Relaxed structures from a DFT study of these cases:
- TiCl4 adsorbed on a full inhibitor layer of aniline (bound by aniline + OH* → C6H6N* + H2O; 2.7 per nm²) on amorphous TiO2 with 4.1 OH per nm²
- the reaction O-H* + TiCl4 → O-TiCl3* + HCl at a full inhibitor layer of aniline (bound by aniline + OH* → C6H6N* + H2O; 2.7 per nm²) on amorphous TiO2 with 4.1 OH per nm²
- the reaction [C6H6N]* + TiCl4 → Cl* + [C6H6N]TiCl3 at a full inhibitor layer of aniline (bound by aniline + OH* → C6H6N* + H2O; 2.7 per nm²) on amorphous TiO2 with 4.1 OH per nm²
- TiCl4 adsorbed on a full inhibitor layer of aniline (bound by aniline + OH* → C6H6N* + H2O; 2.7 per nm²), less one molecule per cell, on amorphous TiO2 with 4.1 OH per nm²
- the reaction O-H* + TiCl4 → O-TiCl3* + HCl at a full inhibitor layer of aniline (bound by aniline + OH* → C6H6N* + H2O; 2.7 per nm²), less one molecule per cell, on amorphous TiO2 with 4.1 OH per nm²
- the reaction [C6H6N]* + TiCl4 → Cl* + [C6H6N]TiCl3 at a full inhibitor layer of aniline (bound by aniline + OH* → C6H6N* + H2O; 2.7 per nm²), less one molecule per cell, on amorphous TiO2 with 4.1 OH per nm²

They can include metastable forms and reference structures, such as a clean host or a free molecule. Learned potentials proposed many of the starting structures, and made any amorphous part.

A slab (C18H21N3O72Ti36), relaxed in r2SCAN+rVV10 with the first 47 atoms held:
150
Lattice="13 0 0 -6.5 11.2583 0 0 0 30" pbc="T T F"
O 7.145 3.862 6
O -3.152 5.491 6.403
O 4.19 3.112 6.476
O 3.922 0.177 6.751
Ti 8.773 4.061 6.781
O -2.293 8.465 6.923
O 9.6 2.466 7.042
Ti 5.65 3.967 7.07
Ti -2.344 6.75 7.475
Ti 3.905 1.723 7.724
O 5.365 5.664 7.66
Ti -2.189 10.043 7.885
O -0.652 6.258 7.987
Ti 9.406 1.253 8.396
O 8.118 4.448 8.43
O 4.618 8.38 8.356
O 4.009 11.092 8.418
O 5.609 2.754 8.466
O 7.615 0.843 8.588
O 2.293 1.978 8.579
O -0.467 9.516 8.633
O -3.709 9.711 8.83
Ti 5.281 6.845 9.042
O 4.681 0.531 9.054
O -3.212 6.684 9.059
O 7.301 7.459 9.077
O 1.489 4.777 9.332
O 6.505 10.214 9.357
Ti 4.756 9.804 9.48
Ti 6.247 1.338 9.596
Ti 8.244 5.801 9.605
Ti 0.101 5.889 9.558
Ti -5.105 9.102 9.731
O 9.809 2.031 9.945
O 3.756 6.204 9.909
Ti 1.299 1.832 10.098
Ti 0.307 9.35 10.187
O 2.165 9.78 10.227
O -0.526 1.768 10.281
O 6.402 5.481 10.282
O 0.693 7.411 10.531
Ti 2.87 4.807 10.566
O -1.097 5.112 10.661
O 4.293 3.589 10.766
O 5.373 8.192 10.752
O -0.17 11.157 10.923
O 1.778 0.325 10.963
O 6.788 2.576 11.063
Ti 10.989 1.43 11.201
O 8.911 5.047 11.16
O 1.808 3.086 11.331
O -1.376 8.976 11.293
O 4.393 10.731 11.283
Ti 5.808 4.254 11.439
O -4.377 8.721 11.409
Ti -2.448 4.954 11.845
Ti 2.659 10.152 11.963
O 1.96 5.516 12.103
O 8.768 0.736 12.16
O 10.704 3.053 12.16
Ti 1.521 7.304 12.289
O 3.13 8.134 12.335
Ti -2.846 8.576 12.331
O 4.686 5.593 12.353
Ti 5.062 7.509 12.366
O 0.937 9.351 12.445
O -2.421 6.765 12.545
Ti -0.757 10.411 12.635
Ti 2.138 0.078 12.728
Ti 7.443 1.86 12.681
O -2.712 10.599 12.719
O 6.8 6.977 12.99
O 11.951 1.198 13.121
Ti 1.851 3.404 13.198
O 6.319 3.876 13.31
O 6.243 0.758 13.453
O 5.437 8.932 13.543
O 2.111 1.65 13.573
O -5.588 10.297 13.567
O -2.229 4.745 13.802
Ti -1.471 2.999 13.901
O 0.242 3.699 13.943
O 0.531 6.907 13.873
Ti 5.44 10.803 13.923
H 0.294 5.972 13.991
O -1.174 9.201 14.007
O 3.465 10.468 14
O 8.37 2.621 14.127
O -3.796 8.17 14.058
Ti 7.287 8.316 14.054
O 3.237 3.992 14.22
Ti 4.74 4.955 14.172
Ti -2.92 6.439 14.434
O 4.241 6.671 14.613
H 7.097 0.371 14.911
Ti 7.472 4.188 15.038
O 8.537 5.617 15.008
Ti -0.355 8.251 15.304
O 10.746 2.411 15.402
O 7.854 0.344 15.528
H 0.867 1.868 15.499
O -1.618 6.866 15.549
O 1.412 8.873 15.457
O 5.881 4.787 15.638
Ti 2.71 10.068 15.622
O 6.697 7.921 15.732
Ti 9.017 1.888 15.81
N 5.821 10.974 15.753
Ti 4.959 7.466 16.107
H 5.423 10.113 16.142
H -3.33 8.888 16.339
O 4 8.969 16.398
C 0.672 1.587 16.523
O 8.112 3.218 16.531
C -0.099 0.447 16.776
O 9.675 0.347 16.92
H 2.2 7.167 16.982
N -0.765 9.066 17.014
H 10.566 0.399 17.295
H 1.798 3.202 17.362
C -3.153 8.879 17.407
H 0.069 9.382 17.498
C 1.205 2.317 17.571
N 4.649 6.417 17.679
C 2.242 6.599 17.906
H 7.783 8.679 17.896
C -1.84 9.003 17.885
H 5.429 5.841 17.984
C 12.697 0.047 18.109
H 0.124 6.675 18.218
C -4.214 8.779 18.292
H 5.629 10.401 18.314
C 3.484 6.14 18.377
C 1.075 6.319 18.602
C 0.988 1.924 18.89
C 0.237 0.785 19.151
C -1.635 9.056 19.274
C 3.509 5.386 19.56
H 1.412 2.501 19.701
C -4.001 8.816 19.667
H -0.623 9.154 19.655
C 1.112 5.583 19.782
H 4.459 5.021 19.935
H 0.074 0.462 20.172
C -2.704 8.963 20.15
C 2.336 5.12 20.251
H 0.197 5.367 20.319
H -4.835 8.739 20.353
H 2.384 4.546 21.17
H -2.52 8.995 21.218

A slab (C18Cl4H21N3O72Ti37), relaxed in r2SCAN+rVV10 with the first 47 atoms held:
155
Lattice="13 0 0 -6.5 11.2583 0 0 0 27.5" pbc="T T F"
O 7.145 3.862 6
O -3.152 5.491 6.403
O 4.19 3.112 6.476
O 3.922 0.177 6.751
Ti 8.773 4.061 6.781
O -2.293 8.465 6.923
O 9.6 2.466 7.042
Ti 5.65 3.967 7.069
Ti -2.344 6.75 7.476
Ti 3.905 1.723 7.724
O 5.365 5.664 7.66
Ti -2.189 10.043 7.885
O -0.652 6.258 7.987
Ti 9.406 1.253 8.396
O 8.118 4.448 8.43
O 4.618 8.38 8.356
O 4.009 11.092 8.418
O 5.609 2.754 8.466
O 7.615 0.843 8.588
O 2.293 1.978 8.579
O -0.467 9.516 8.633
O -3.709 9.711 8.83
Ti 5.281 6.845 9.042
O 4.681 0.531 9.054
O -3.212 6.684 9.059
O 7.301 7.459 9.077
O 1.489 4.777 9.332
O 6.505 10.214 9.357
Ti 4.756 9.804 9.48
Ti 6.247 1.338 9.596
Ti 8.244 5.801 9.605
Ti 0.101 5.889 9.558
Ti -5.105 9.102 9.731
O 9.809 2.031 9.945
O 3.756 6.204 9.909
Ti 1.299 1.832 10.098
Ti 0.307 9.35 10.187
O 2.165 9.78 10.227
O -0.526 1.768 10.281
O 6.402 5.481 10.282
O 0.693 7.411 10.531
Ti 2.87 4.807 10.566
O -1.097 5.112 10.661
O 4.293 3.589 10.766
O 5.373 8.192 10.752
O -0.17 11.157 10.923
O 1.778 0.325 10.963
O 6.779 2.556 11.125
Ti 10.985 1.431 11.197
O 8.902 5.051 11.165
O 1.817 3.081 11.334
O -1.386 8.98 11.254
O 4.383 10.745 11.262
Ti 5.817 4.232 11.426
O -4.377 8.768 11.424
Ti -2.449 4.969 11.839
Ti 2.65 10.173 11.965
O 1.95 5.513 12.099
O 8.775 0.77 12.192
O 10.695 3.061 12.156
O 4.656 5.585 12.315
Ti 1.513 7.302 12.291
O 3.117 8.132 12.308
Ti -2.81 8.601 12.322
Ti 5.043 7.518 12.353
O 0.927 9.358 12.44
O -2.409 6.776 12.526
Ti -0.732 10.447 12.64
Ti 2.137 0.065 12.73
O -2.691 10.645 12.7
Ti 7.463 1.869 12.789
O 6.76 6.938 12.996
O 11.943 1.197 13.125
Ti 1.854 3.383 13.199
O 6.278 3.882 13.353
O 6.291 0.729 13.5
O 5.468 8.95 13.483
O 2.1 1.635 13.585
O -5.577 10.312 13.635
O -2.194 4.761 13.79
Ti -1.452 3.02 13.867
O 0.249 3.701 13.939
O 0.549 6.915 13.895
O -1.249 9.131 13.922
O 3.478 10.411 13.889
Ti 5.446 10.801 13.919
H 0.303 5.982 14.013
O -3.815 8.147 14.039
Ti 7.282 8.296 14.034
Ti 4.665 5.019 14.111
O 3.22 3.984 14.235
O 8.309 2.605 14.314
Ti -2.904 6.463 14.413
O 4.117 6.711 14.555
O 8.561 5.566 14.94
Ti 7.364 4.28 15.004
Ti -0.387 8.31 15.277
O 10.791 2.442 15.399
O 1.37 8.969 15.356
O -1.635 6.893 15.548
Ti 2.846 9.9 15.532
O 5.849 5.131 15.578
H 0.867 1.716 15.657
O 6.699 7.897 15.7
N 5.642 10.955 15.788
Ti 9.142 2.07 16.014
H -3.253 9.361 15.967
Ti 5.024 7.235 16.093
H 5.386 10.037 16.17
O 8.9 0.317 16.293
O 4.037 8.792 16.335
H 2.235 6.638 16.463
C 0.398 1.604 16.627
O 7.821 3.379 16.616
C 12.501 0.551 16.829
N -0.797 9.186 16.938
C -3.202 9.437 17.046
H -5.309 9.665 17.287
H 1.393 3.29 17.498
H -0.008 6.326 17.462
C 2.14 6.366 17.51
H 0.029 9.353 17.51
C 0.703 2.47 17.665
N 4.554 6.381 17.742
C -1.952 9.372 17.678
C -4.353 9.625 17.793
O 9.602 2.549 17.889
H 1.989 11.207 17.991
C 11.959 0.347 18.106
C 0.882 6.194 18.07
Cl 8.314 5.966 18.21
H 5.301 5.999 18.316
C 3.298 6.172 18.285
H 4.783 10.772 18.276
H 10.363 2.225 18.397
Ti 8.22 3.79 18.527
C 0.136 2.29 18.924
C 12.276 1.216 19.144
C -1.894 9.512 19.075
Cl 6.19 3.227 19.164
C -4.291 9.759 19.176
Cl 1.827 10.671 19.172
C 0.742 5.82 19.404
C 3.147 5.763 19.62
H -0.93 9.466 19.57
H 0.38 2.971 19.729
H -0.244 5.695 19.835
C -3.052 9.703 19.809
H -5.195 9.912 19.752
H 11.853 1.047 20.128
C 1.885 5.602 20.169
H 4.032 5.594 20.223
Cl 9.272 3.679 20.5
H -2.987 9.807 20.886
H 1.794 5.3 21.206

A slab (C18Cl3H20N3O72Ti37), relaxed in r2SCAN+rVV10 with the first 47 atoms held:
153
Lattice="13 0 0 -6.5 11.2583 0 0 0 27.5" pbc="T T F"
O 7.145 3.862 6
O -3.152 5.491 6.403
O 4.19 3.112 6.476
O 3.922 0.177 6.751
Ti 8.773 4.061 6.781
O -2.293 8.465 6.923
O 9.6 2.466 7.042
Ti 5.65 3.967 7.069
Ti -2.344 6.75 7.476
Ti 3.905 1.723 7.724
O 5.365 5.664 7.66
Ti -2.189 10.043 7.885
O -0.652 6.258 7.987
Ti 9.406 1.253 8.396
O 8.118 4.448 8.43
O 4.618 8.38 8.356
O 4.009 11.092 8.418
O 5.609 2.754 8.466
O 7.615 0.843 8.588
O 2.293 1.978 8.579
O -0.467 9.516 8.633
O -3.709 9.711 8.83
Ti 5.281 6.845 9.042
O 4.681 0.531 9.054
O -3.212 6.684 9.059
O 7.301 7.459 9.077
O 1.489 4.777 9.332
O 6.505 10.214 9.357
Ti 4.756 9.804 9.48
Ti 6.247 1.338 9.596
Ti 8.244 5.801 9.605
Ti 0.101 5.889 9.558
Ti -5.105 9.102 9.731
O 9.809 2.031 9.945
O 3.756 6.204 9.909
Ti 1.299 1.832 10.098
Ti 0.307 9.35 10.187
O 2.165 9.78 10.227
O -0.526 1.768 10.281
O 6.402 5.481 10.282
O 0.693 7.411 10.531
Ti 2.87 4.807 10.566
O -1.097 5.112 10.661
O 4.293 3.589 10.766
O 5.373 8.192 10.752
O -0.17 11.157 10.923
O 1.778 0.325 10.963
O 6.777 2.554 11.128
Ti 10.986 1.432 11.198
O 8.904 5.05 11.164
O -1.389 8.98 11.246
O 1.815 3.082 11.333
O 4.381 10.747 11.262
Ti 5.818 4.231 11.427
O -4.378 8.771 11.425
Ti -2.448 4.967 11.84
Ti 2.648 10.176 11.966
O 1.95 5.513 12.099
O 8.769 0.771 12.197
O 10.69 3.059 12.161
O 4.657 5.583 12.318
Ti 1.513 7.301 12.29
O 3.116 8.131 12.309
Ti -2.807 8.6 12.32
Ti 5.042 7.517 12.352
O 0.924 9.359 12.438
O -2.413 6.774 12.525
Ti -0.733 10.451 12.634
Ti 2.136 0.063 12.729
O -2.691 10.645 12.699
Ti 7.458 1.871 12.797
O 6.758 6.937 12.998
O 11.949 1.197 13.12
Ti 1.856 3.382 13.199
O 6.281 3.881 13.355
O 6.284 0.728 13.502
O 5.466 8.949 13.481
O 2.107 1.633 13.582
O -5.579 10.312 13.635
O -2.185 4.763 13.793
Ti -1.452 3.015 13.87
O 0.254 3.694 13.943
O 0.544 6.912 13.892
O -1.257 9.118 13.901
O 3.479 10.409 13.884
Ti 5.443 10.8 13.914
H 0.301 5.979 14.01
O -3.817 8.144 14.04
Ti 7.28 8.296 14.034
Ti 4.67 5.017 14.114
O 3.223 3.984 14.236
O 8.297 2.598 14.33
Ti -2.905 6.462 14.413
O 4.12 6.711 14.557
O 8.564 5.562 14.938
Ti 7.368 4.275 15.014
Ti -0.394 8.313 15.262
O 1.361 8.973 15.349
O 10.788 2.426 15.392
Ti 2.836 9.912 15.53
H 0.889 1.691 15.621
O 5.849 5.121 15.582
O -1.64 6.904 15.555
O 6.693 7.901 15.701
N 5.641 10.954 15.784
Ti 9.141 2.051 16.029
H -3.294 9.276 15.999
Ti 5.013 7.25 16.094
H 5.373 10.043 16.173
O 8.904 0.311 16.281
O 4.026 8.8 16.347
H 2.221 6.666 16.472
C 0.427 1.593 16.596
O 7.827 3.384 16.634
C 12.52 0.553 16.814
N -0.805 9.246 16.897
C -3.212 9.435 17.067
H 1.454 3.272 17.443
H 0.033 9.479 17.422
H -5.316 9.614 17.361
H -0.02 6.347 17.473
C 2.127 6.385 17.517
C 0.756 2.462 17.624
N 4.542 6.381 17.737
C -1.941 9.453 17.659
C -4.344 9.642 17.837
O 9.635 2.57 17.887
C 11.987 0.368 18.098
C 0.871 6.208 18.078
Cl 8.263 6.004 18.172
H 5.29 5.983 18.301
C 3.288 6.178 18.286
H 4.8 10.804 18.277
H 10.423 2.28 18.374
Ti 8.27 3.826 18.517
C 0.202 2.298 18.891
C -1.844 9.7 19.038
C -0.672 1.239 19.127
C -4.242 9.883 19.203
Cl 6.298 3.196 19.266
C 0.733 5.817 19.407
H -0.865 9.713 19.507
C 3.139 5.755 19.617
H 0.464 2.98 19.689
H -0.252 5.686 19.838
C -2.984 9.91 19.797
H -5.133 10.051 19.796
H 11.915 1.085 20.118
C 1.877 5.588 20.166
H 4.025 5.574 20.215
Cl 9.422 3.822 20.447
H -2.888 10.095 20.86
H 1.788 5.273 21.2

A slab (C18H21N3O72Ti36), relaxed in r2SCAN+rVV10 with the first 47 atoms held:
150
Lattice="13 0 0 -6.5 11.2583 0 0 0 30" pbc="T T F"
O 7.145 3.862 6
O -3.152 5.491 6.403
O 4.19 3.112 6.476
O 3.922 0.177 6.751
Ti 8.773 4.061 6.781
O -2.293 8.465 6.923
O 9.6 2.466 7.042
Ti 5.65 3.967 7.07
Ti -2.344 6.75 7.475
Ti 3.905 1.723 7.724
O 5.365 5.664 7.66
Ti -2.189 10.043 7.885
O -0.652 6.258 7.987
Ti 9.406 1.253 8.396
O 8.118 4.448 8.43
O 4.618 8.38 8.356
O 4.009 11.092 8.418
O 5.609 2.754 8.466
O 7.615 0.843 8.588
O 2.293 1.978 8.579
O -0.467 9.516 8.633
O -3.709 9.711 8.83
Ti 5.281 6.845 9.042
O 4.681 0.531 9.054
O -3.212 6.684 9.059
O 7.301 7.459 9.077
O 1.489 4.777 9.332
O 6.505 10.214 9.357
Ti 4.756 9.804 9.48
Ti 6.247 1.338 9.596
Ti 8.244 5.801 9.605
Ti 0.101 5.889 9.558
Ti -5.105 9.102 9.731
O 9.809 2.031 9.945
O 3.756 6.204 9.909
Ti 1.299 1.832 10.098
Ti 0.307 9.35 10.187
O 2.165 9.78 10.227
O -0.526 1.768 10.281
O 6.402 5.481 10.282
O 0.693 7.411 10.531
Ti 2.87 4.807 10.566
O -1.097 5.112 10.661
O 4.293 3.589 10.766
O 5.373 8.192 10.752
O -0.17 11.157 10.923
O 1.778 0.325 10.963
O 6.782 2.57 11.073
Ti 10.988 1.421 11.197
O 8.906 5.034 11.155
O 1.801 3.087 11.339
O -1.383 8.979 11.276
O 4.388 10.728 11.269
Ti 5.809 4.254 11.435
O -4.382 8.736 11.417
Ti -2.449 4.948 11.836
Ti 2.668 10.135 11.954
O 1.959 5.523 12.101
O 8.774 0.729 12.153
O 10.716 3.047 12.155
O 4.682 5.595 12.328
Ti 1.509 7.301 12.298
O 3.124 8.145 12.342
Ti -2.838 8.577 12.326
Ti 5.053 7.516 12.372
O 0.94 9.351 12.438
O -2.439 6.761 12.526
Ti -0.75 10.391 12.644
Ti 2.14 0.074 12.728
Ti 7.443 1.825 12.675
O -2.711 10.594 12.735
O 6.79 6.982 12.978
O 11.938 1.173 13.131
Ti 1.86 3.389 13.214
O 6.307 3.899 13.32
O 6.256 0.727 13.477
O 5.432 8.958 13.544
O 2.131 1.645 13.568
O -5.614 10.306 13.556
O -2.205 4.752 13.788
Ti -1.451 2.999 13.885
O 0.519 6.915 13.872
O 0.257 3.69 13.969
H 0.322 5.974 14.011
Ti 7.299 8.322 14.03
O -1.163 9.138 13.962
O 3.463 10.517 14.021
Ti 5.441 10.807 13.982
O 8.344 2.606 14.127
Ti 4.756 4.97 14.149
O -3.79 8.172 14.06
O 3.25 4.015 14.216
Ti -2.924 6.432 14.413
O 4.294 6.712 14.547
H 7.056 0.379 15.011
Ti 7.456 4.186 15.044
O 8.534 5.603 14.983
O 10.736 2.449 15.376
Ti -0.395 8.261 15.362
O 1.355 8.904 15.5
O 7.813 0.357 15.629
O -1.661 6.868 15.57
Ti 2.694 10.076 15.624
O 5.865 4.798 15.651
O 6.734 7.954 15.712
Ti 9.016 1.892 15.792
H -4.447 10.32 15.828
N 5.977 11.082 15.811
Ti 4.959 7.525 16.056
C 1.883 0.047 16.245
H 5.989 10.146 16.221
C 0.587 0.569 16.308
O 4.059 9.052 16.318
H 2.511 5.062 16.395
O 8.112 3.219 16.531
H 3.958 0.364 16.634
C 2.961 0.778 16.72
H -3.377 8.104 16.727
H 10.811 0.333 16.767
O 9.83 0.363 16.795
H 0.087 5.287 16.8
C 0.388 1.809 16.915
N -0.98 9.298 16.892
H -0.616 2.202 17.007
C 2.151 5.782 17.122
H -0.211 9.89 17.195
C 2.759 2.018 17.312
C 0.784 5.918 17.343
C 1.467 2.513 17.431
H 4.792 5.522 17.505
N 4.456 6.479 17.572
C -3.203 8.637 17.649
H 3.599 2.582 17.7
C 3.066 6.567 17.828
C -1.987 9.311 17.841
H 1.293 3.451 17.939
C 0.309 6.839 18.27
H 7.874 8.156 18.432
H -0.754 6.935 18.451
C -4.195 8.681 18.615
C 2.581 7.501 18.752
C 1.219 7.63 18.971
C -1.813 10.028 19.039
H -0.883 10.565 19.198
H 3.294 8.112 19.294
H 0.855 8.344 19.701
C -4.014 9.399 19.792
C -2.814 10.074 19.994
H -4.797 9.435 20.539
H -2.657 10.644 20.903

A slab (C18Cl4H21N3O72Ti37), relaxed in r2SCAN+rVV10 with the first 47 atoms held:
155
Lattice="13 0 0 -6.5 11.2583 0 0 0 27.5" pbc="T T F"
O 7.145 3.862 6
O -3.152 5.491 6.403
O 4.19 3.112 6.476
O 3.922 0.177 6.751
Ti 8.773 4.061 6.781
O -2.293 8.465 6.923
O 9.6 2.466 7.042
Ti 5.65 3.967 7.069
Ti -2.344 6.75 7.476
Ti 3.905 1.723 7.724
O 5.365 5.664 7.66
Ti -2.189 10.043 7.885
O -0.652 6.258 7.987
Ti 9.406 1.253 8.396
O 8.118 4.448 8.43
O 4.618 8.38 8.356
O 4.009 11.092 8.418
O 5.609 2.754 8.466
O 7.615 0.843 8.588
O 2.293 1.978 8.579
O -0.467 9.516 8.633
O -3.709 9.711 8.83
Ti 5.281 6.845 9.042
O 4.681 0.531 9.054
O -3.212 6.684 9.059
O 7.301 7.459 9.077
O 1.489 4.777 9.332
O 6.505 10.214 9.357
Ti 4.756 9.804 9.48
Ti 6.247 1.338 9.596
Ti 8.244 5.801 9.605
Ti 0.101 5.889 9.558
Ti -5.105 9.102 9.731
O 9.809 2.031 9.945
O 3.756 6.204 9.909
Ti 1.299 1.832 10.098
Ti 0.307 9.35 10.187
O 2.165 9.78 10.227
O -0.526 1.768 10.281
O 6.402 5.481 10.282
O 0.693 7.411 10.531
Ti 2.87 4.807 10.566
O -1.097 5.112 10.661
O 4.293 3.589 10.766
O 5.373 8.192 10.752
O -0.17 11.157 10.923
O 1.778 0.325 10.963
O 6.773 2.573 11.066
Ti 10.989 1.421 11.196
O 8.912 5.031 11.152
O 1.804 3.084 11.34
O -1.387 8.971 11.276
O 4.387 10.727 11.269
Ti 5.808 4.259 11.442
O -4.382 8.726 11.416
Ti -2.448 4.947 11.843
Ti 2.662 10.141 11.956
O 8.761 0.725 12.141
O 1.963 5.518 12.101
O 10.716 3.047 12.159
Ti 1.493 7.294 12.304
Ti -2.839 8.569 12.329
O 4.686 5.591 12.386
Ti 5.045 7.511 12.352
O 3.119 8.12 12.375
O 0.937 9.345 12.429
O -2.454 6.752 12.543
Ti -0.754 10.382 12.644
Ti 2.14 0.078 12.726
Ti 7.428 1.827 12.673
O -2.715 10.59 12.73
O 6.79 6.976 12.949
O 11.946 1.172 13.118
Ti 1.868 3.389 13.212
O 6.36 3.879 13.306
O 6.254 0.722 13.479
O 5.419 8.946 13.513
O -5.625 10.301 13.523
O 2.125 1.645 13.577
O -2.218 4.744 13.809
O 0.452 6.874 13.837
Ti -1.445 2.995 13.884
H 0.253 5.929 13.949
O 0.261 3.699 13.962
Ti 7.286 8.319 13.989
O -1.168 9.141 13.963
O 3.462 10.515 13.994
Ti 5.442 10.795 13.954
O 8.36 2.544 14.145
O -3.81 8.163 14.058
O 3.269 4.006 14.208
Ti 4.802 4.922 14.194
Ti -2.972 6.423 14.429
O 4.42 6.608 14.799
H 7.073 0.351 14.989
O 8.498 5.578 15.001
Ti 7.495 4.094 15.075
O 10.772 2.393 15.371
Ti -0.412 8.235 15.359
O 1.372 8.838 15.373
O 7.811 0.295 15.629
O -1.726 6.898 15.597
Ti 2.679 10.019 15.572
O 5.866 4.53 15.701
O 6.725 7.94 15.671
Ti 9.064 1.814 15.796
H -4.466 10.195 15.831
N 5.969 11.013 15.792
H 2.481 4.862 16.239
H 5.98 10.068 16.181
C -4.625 11.183 16.247
C 0.589 0.472 16.307
Ti 5.048 7.519 16.27
O 4.023 8.96 16.261
H 0.056 5.211 16.483
H 3.953 0.215 16.636
O 8.204 3.149 16.552
C 2.962 0.64 16.726
H 10.822 0.228 16.768
O 9.84 0.273 16.785
C 0.406 1.708 16.927
N -0.838 9.368 16.859
H -0.103 10.071 16.909
H -0.593 2.114 17.019
C 2.111 5.581 16.961
C 0.743 5.787 17.093
H 4.567 5.147 17.176
C 2.778 1.873 17.337
H -3.066 7.967 17.377
C 1.493 2.385 17.463
N 4.406 6.046 17.636
H 3.624 2.413 17.745
C 3.004 6.272 17.776
H 1.33 3.312 17.997
C 0.256 6.688 18.034
C -1.643 9.468 17.981
C -2.789 8.678 18.147
H -0.811 6.825 18.161
Cl 5.88 8.308 18.568
C 2.516 7.194 18.713
Cl 7.664 5.452 18.791
C 1.152 7.394 18.836
H -0.431 11.018 18.861
C -1.314 10.397 18.985
Ti 5.626 6.017 19.325
H 3.204 7.753 19.337
C -3.57 8.819 19.283
H -4.453 8.203 19.393
H 0.775 8.097 19.57
Cl 4.739 4.008 19.747
C -2.109 10.536 20.109
C -3.244 9.746 20.267
H 4.658 0.008 20.864
H -3.869 9.853 21.144
Cl 5.438 6.787 21.384

A slab (C12ClH15N2O72Ti36), relaxed in r2SCAN+rVV10 with the first 47 atoms held:
138
Lattice="13 0 0 -6.5 11.2583 0 0 0 27.5" pbc="T T F"
O 7.145 3.862 6
O -3.152 5.491 6.403
O 4.19 3.112 6.476
O 3.922 0.177 6.751
Ti 8.773 4.061 6.781
O -2.293 8.465 6.923
O 9.6 2.466 7.042
Ti 5.65 3.967 7.069
Ti -2.344 6.75 7.476
Ti 3.905 1.723 7.724
O 5.365 5.664 7.66
Ti -2.189 10.043 7.885
O -0.652 6.258 7.987
Ti 9.406 1.253 8.396
O 8.118 4.448 8.43
O 4.618 8.38 8.356
O 4.009 11.092 8.418
O 5.609 2.754 8.466
O 7.615 0.843 8.588
O 2.293 1.978 8.579
O -0.467 9.516 8.633
O -3.709 9.711 8.83
Ti 5.281 6.845 9.042
O 4.681 0.531 9.054
O -3.212 6.684 9.059
O 7.301 7.459 9.077
O 1.489 4.777 9.332
O 6.505 10.214 9.357
Ti 4.756 9.804 9.48
Ti 6.247 1.338 9.596
Ti 8.244 5.801 9.605
Ti 0.101 5.889 9.558
Ti -5.105 9.102 9.731
O 9.809 2.031 9.945
O 3.756 6.204 9.909
Ti 1.299 1.832 10.098
Ti 0.307 9.35 10.187
O 2.165 9.78 10.227
O -0.526 1.768 10.281
O 6.402 5.481 10.282
O 0.693 7.411 10.531
Ti 2.87 4.807 10.566
O -1.097 5.112 10.661
O 4.293 3.589 10.766
O 5.373 8.192 10.752
O -0.17 11.157 10.923
O 1.778 0.325 10.963
O 6.779 2.575 11.065
Ti 10.988 1.416 11.193
O 8.904 5.037 11.156
O 1.807 3.089 11.331
O -1.372 8.971 11.303
O 4.386 10.722 11.269
Ti 5.808 4.257 11.442
O -4.385 8.714 11.414
Ti -2.452 4.945 11.835
Ti 2.66 10.152 11.957
O 10.715 3.042 12.143
O 1.968 5.52 12.1
O 8.768 0.73 12.16
Ti 1.518 7.304 12.292
Ti -2.85 8.571 12.325
O 4.7 5.607 12.377
Ti 5.057 7.522 12.362
O 3.135 8.134 12.361
O 0.946 9.348 12.445
O -2.431 6.757 12.536
Ti 2.139 0.075 12.73
Ti 7.429 1.844 12.681
Ti -0.75 10.393 12.655
O -2.716 10.577 12.73
O 6.806 6.986 12.979
O 11.932 1.163 13.123
Ti 1.855 3.4 13.202
O 6.335 3.874 13.308
O 6.247 0.744 13.471
O 5.432 8.944 13.545
O -5.619 10.296 13.538
O 2.106 1.65 13.553
O -2.25 4.73 13.785
Ti -1.459 2.989 13.871
O 0.233 3.718 13.913
O 0.524 6.916 13.861
H 0.289 5.98 13.973
Ti 7.306 8.324 14.021
O -1.13 9.218 14.042
O 3.473 10.495 14.03
Ti 5.444 10.799 13.983
O 8.354 2.582 14.141
O -3.782 8.169 14.063
O 3.262 3.998 14.195
Ti 4.774 4.934 14.187
Ti -2.923 6.418 14.418
O 4.309 6.65 14.717
H 7.075 0.336 15.012
O 8.533 5.608 15.014
Ti 7.489 4.155 15.066
O 10.744 2.418 15.366
Ti -0.371 8.241 15.367
O -1.61 6.826 15.532
O 1.397 8.837 15.544
O 7.837 0.307 15.621
Ti 2.721 10.032 15.635
O 5.883 4.694 15.663
O 6.731 7.973 15.72
Ti 9.036 1.852 15.799
N 6.021 11.087 15.806
H -4.485 10.131 16.029
C 0.679 0.561 16.196
Ti 5.026 7.489 16.156
H 6.051 10.156 16.226
C -4.569 11.191 16.234
O 4.1 9.006 16.325
H 4.031 0.155 16.548
C 3.072 0.658 16.546
C 0.593 1.91 16.542
O 8.158 3.186 16.545
H -0.376 2.387 16.579
O 9.851 0.318 16.799
H 10.831 0.307 16.793
C 2.984 2.012 16.852
C 1.74 2.627 16.862
H -3.252 7.804 16.879
N -0.901 9.115 17.008
H 3.876 2.581 17.086
H 1.654 3.673 17.131
H -0.147 9.718 17.323
C -3.142 8.452 17.735
C -1.953 9.173 17.914
Cl 4.848 6.483 18.129
H 7.912 7.992 18.48
C -4.182 8.565 18.644
C -1.851 10.007 19.041
H -0.939 10.576 19.196
C -4.074 9.403 19.749
C -2.899 10.124 19.938
H -4.893 9.495 20.45
H -2.796 10.782 20.792
